Relaxed crystal structures

BaScZr2N4 (R-3m), relaxed in r2SCAN:
{"group": "R-3m", "cell": {"a": 3.296, "c": 34.992}, "sites": [["Ba", "3a", 0, 0, 0], ["Sc", "3b", 0, 0, 0.5], ["Zr", "6c", 0, 0, 0.2428], ["N", "6c", 0, 0, 0.13], ["N", "6c", 0, 0, 0.3932]]}

KScZrTaN4 (R3m), relaxed in r2SCAN:
{"group": "R3m", "cell": {"a": 3.199, "c": 34.762}, "sites": [["K", "3a", 0, 0, 0], ["Zr", "3a", 0, 0, 0.2432], ["Sc", "3a", 0, 0, 0.4982], ["Ta", "3a", 0, 0, 0.7566], ["N", "3a", 0, 0, 0.1261], ["N", "3a", 0, 0, 0.3935], ["N", "3a", 0, 0, 0.6057], ["N", "3a", 0, 0, 0.8679]]}

La2ScZrN4 (P2/m), relaxed in r2SCAN:
{"group": "P2/m", "cell": {"a": 5.897, "b": 3.412, "c": 6.144, "beta": 108.67}, "sites": [["Sc", "1a", 0, 0, 0], ["Zr", "1e", 0.5, 0.5, 0], ["La", "1f", 0, 0.5, 0.5], ["La", "1g", 0.5, 0, 0.5], ["N", "2m", 0.2668, 0, 0.7893], ["N", "2n", 0.7574, 0.5, 0.7877]]}

BaScThZrN4 (P2/m), relaxed in r2SCAN:
{"group": "P2/m", "cell": {"a": 6.036, "b": 3.417, "c": 6.209, "beta": 108.31}, "sites": [["Sc", "1a", 0, 0, 0], ["Zr", "1e", 0.5, 0.5, 0], ["Ba", "1f", 0, 0.5, 0.5], ["Th", "1g", 0.5, 0, 0.5], ["N", "2m", 0.2938, 0, 0.7926], ["N", "2n", 0.7441, 0.5, 0.7857]]}

BaScThZrN4 (P2/m), relaxed in r2SCAN:
{"group": "P2/m", "cell": {"a": 5.977, "b": 3.446, "c": 12.604, "beta": 108.44}, "sites": [["Ba", "1a", 0, 0, 0], ["Ba", "1e", 0.5, 0.5, 0], ["Th", "1c", 0, 0, 0.5], ["Th", "1h", 0.5, 0.5, 0.5], ["Sc", "2n", 0.0007, 0.5, 0.2553], ["Zr", "2m", 0.5076, 0, 0.2536], ["N", "2n", 0.2874, 0.5, 0.173], ["N", "2m", 0.7749, 0, 0.1735], ["N", "2n", 0.7474, 0.5, 0.3756], ["N", "2m", 0.2526, 0, 0.3796]]}

ScZr2N2Te (P63/mmc), relaxed in r2SCAN:
{"group": "P6_3/mmc", "cell": {"a": 3.376, "c": 18.661}, "sites": [["Sc", "2a", 0, 0, 0], ["Te", "2b", 0, 0, 0.25], ["Zr", "4f", "1/3", "2/3", 0.132], ["N", "4f", "1/3", "2/3", 0.5687]]}

La3ScZrN5 (P2/m), relaxed in r2SCAN:
{"group": "P2/m", "cell": {"a": 6.013, "b": 3.474, "c": 14.88, "beta": 97.73}, "sites": [["La", "1a", 0, 0, 0], ["La", "1e", 0.5, 0.5, 0], ["La", "2m", 0.7982, 0, 0.3921], ["La", "2n", 0.2964, 0.5, 0.3936], ["Zr", "2m", 0.3965, 0, 0.1965], ["Sc", "2n", 0.899, 0.5, 0.1952], ["N", "2m", 0.6994, 0, 0.1107], ["N", "2n", 0.2077, 0.5, 0.1114], ["N", "2m", 0.1006, 0, 0.2766], ["N", "2n", 0.5861, 0.5, 0.2766], ["N", "1g", 0.5, 0, 0.5], ["N", "1f", 0, 0.5, 0.5]]}

La2ScZrN4 (Imma), relaxed in r2SCAN:
{"group": "Imma", "cell": {"a": 6.885, "b": 6.981, "c": 9.8}, "sites": [["Sc", "4a", 0, 0, 0], ["La", "4b", 0, 0, 0.5], ["La", "4c", 0.25, 0.25, 0.25], ["Zr", "4d", 0.25, 0.25, 0.75], ["N", "8h", 0, 0.9724, 0.2393], ["N", "8i", 0.2286, 0.25, 0.9853]]}

La2ScZrN4 (Pmma), relaxed in r2SCAN:
{"group": "Pmma", "cell": {"a": 11.689, "b": 3.378, "c": 5.847}, "sites": [["Sc", "2a", 0, 0, 0], ["Zr", "2d", 0, 0.5, 0.5], ["La", "2e", 0.25, 0, 0.3309], ["La", "2f", 0.25, 0.5, 0.8351], ["N", "4i", 0.1055, 0, 0.6633], ["N", "4j", 0.1057, 0.5, 0.1709]]}

LaScN2 (P63/mmc), relaxed in r2SCAN:
{"group": "P6_3/mmc", "cell": {"a": 3.385, "c": 11.55}, "sites": [["La", "2c", "1/3", "2/3", 0.25], ["Sc", "2a", 0, 0, 0], ["N", "4f", "1/3", "2/3", 0.6088]]}

La2ScZrN4 (P-3m1), relaxed in r2SCAN:
{"group": "P-3m1", "cell": {"a": 3.38, "c": 11.681}, "sites": [["Sc", "1a", 0, 0, 0], ["Zr", "1b", 0, 0, 0.5], ["La", "2d", "1/3", "2/3", 0.245], ["N", "2d", "1/3", "2/3", 0.8921], ["N", "2d", "1/3", "2/3", 0.6042]]}
